Relaxed crystal structures

DyP (Fm-3m), relaxed in PBEsol:
{"group": "Fm-3m", "cell": {"a": 5.591}, "sites": [["Dy", "4a", 0, 0, 0], ["P", "4b", 0.5, 0.5, 0.5]]}

TmBi (Fm-3m), relaxed in r2SCAN:
{"group": "Fm-3m", "cell": {"a": 6.229}, "sites": [["Tm", "4a", 0, 0, 0], ["Bi", "4b", 0.5, 0.5, 0.5]]}
